Relaxed structures: InAs/In0.25Al0.75As0.75Sb0.25 on InAs(001)

Each layer is strained to the substrate's lattice, and an alloy is one quasirandom cell.

A superlattice of the two layers (Al20As41In28Sb7), relaxed in r2SCAN:
96
Lattice="8.6069 0 0 0 8.6069 0 0 0 35.2874" pbc="T T T"
In 4.303 8.6 0.619
In 4.337 4.315 0.658
In 0.011 8.599 0.802
In 8.58 4.315 0.853
As 2.206 4.31 2.247
As 2.207 8.603 2.246
As 6.411 8.603 2.239
As 6.404 4.31 2.303
In 6.427 2.137 3.79
In 2.184 2.154 3.774
In 2.184 6.455 3.784
In 6.427 6.473 3.8
As 0.006 2.149 5.281
As 4.302 2.148 5.342
As 0.006 6.46 5.287
As 4.301 6.461 5.349
In 0.003 0.002 6.826
In 0.001 4.303 6.82
In 4.302 0.002 6.867
In 4.305 4.303 6.859
As 2.143 0 8.371
As 6.465 0 8.373
As 2.143 4.303 8.369
As 6.466 4.303 8.371
In 2.149 2.15 9.895
In 6.458 2.152 9.901
In 2.149 6.457 9.896
In 6.458 6.455 9.903
As 0.004 2.146 11.424
As 4.299 2.148 11.427
As 0.004 6.459 11.427
As 4.299 6.457 11.43
In 0.015 4.301 12.938
In 4.302 0.001 12.967
In 8.605 0.001 12.958
In 4.286 4.301 12.955
As 6.464 4.299 14.439
As 2.143 0.001 14.495
As 6.46 0.001 14.492
As 2.139 4.3 14.501
In 2.134 2.145 16.034
In 6.467 2.178 15.992
In 6.468 6.425 15.981
In 2.133 6.459 16.025
As 4.321 2.17 17.53
As 4.321 6.432 17.511
As 8.582 2.157 17.594
As 8.582 6.447 17.578
Al 4.304 4.311 18.836
Al 4.4 8.595 18.754
Al 8.596 4.31 18.895
Al 8.495 8.598 18.874
As 2.175 4.316 20.2
As 6.422 4.314 20.172
Sb 2.204 8.589 20.229
As 6.386 8.591 20.233
Al 6.338 2.188 21.505
Al 2.272 2.264 21.607
Al 6.341 6.41 21.559
Al 2.267 6.337 21.667
Sb 8.576 2.1 22.941
As 4.338 2.285 22.977
Sb 8.572 6.498 23.036
As 4.34 6.311 23.053
In 4.379 0.025 24.409
Al 4.333 4.258 24.518
Al 8.48 0.038 24.57
In 8.597 4.256 24.669
Sb 2.084 0.09 26.009
As 6.496 0.106 26.02
As 2.291 4.199 26.009
As 6.325 4.199 26.005
Al 6.436 2.183 27.428
In 6.443 6.432 27.426
Al 2.18 2.252 27.53
In 2.173 6.363 27.529
As 4.344 2.173 28.825
As 8.574 2.211 28.819
As 4.346 6.442 29.004
As 8.573 6.418 28.997
Al 4.401 0.041 30.155
Al 8.504 0.043 30.17
Al 4.341 4.271 30.23
Al 8.574 4.275 30.286
Sb 2.169 0.024 31.579
As 6.429 0.026 31.578
As 2.192 4.283 31.553
As 6.422 4.283 31.608
Al 6.358 2.157 32.945
Al 6.359 6.454 32.903
Al 2.264 2.268 33.013
Al 2.262 6.343 32.967
As 4.327 6.44 34.338
As 4.328 2.172 34.374
Sb 8.597 2.178 34.393
Sb 8.598 6.433 34.36
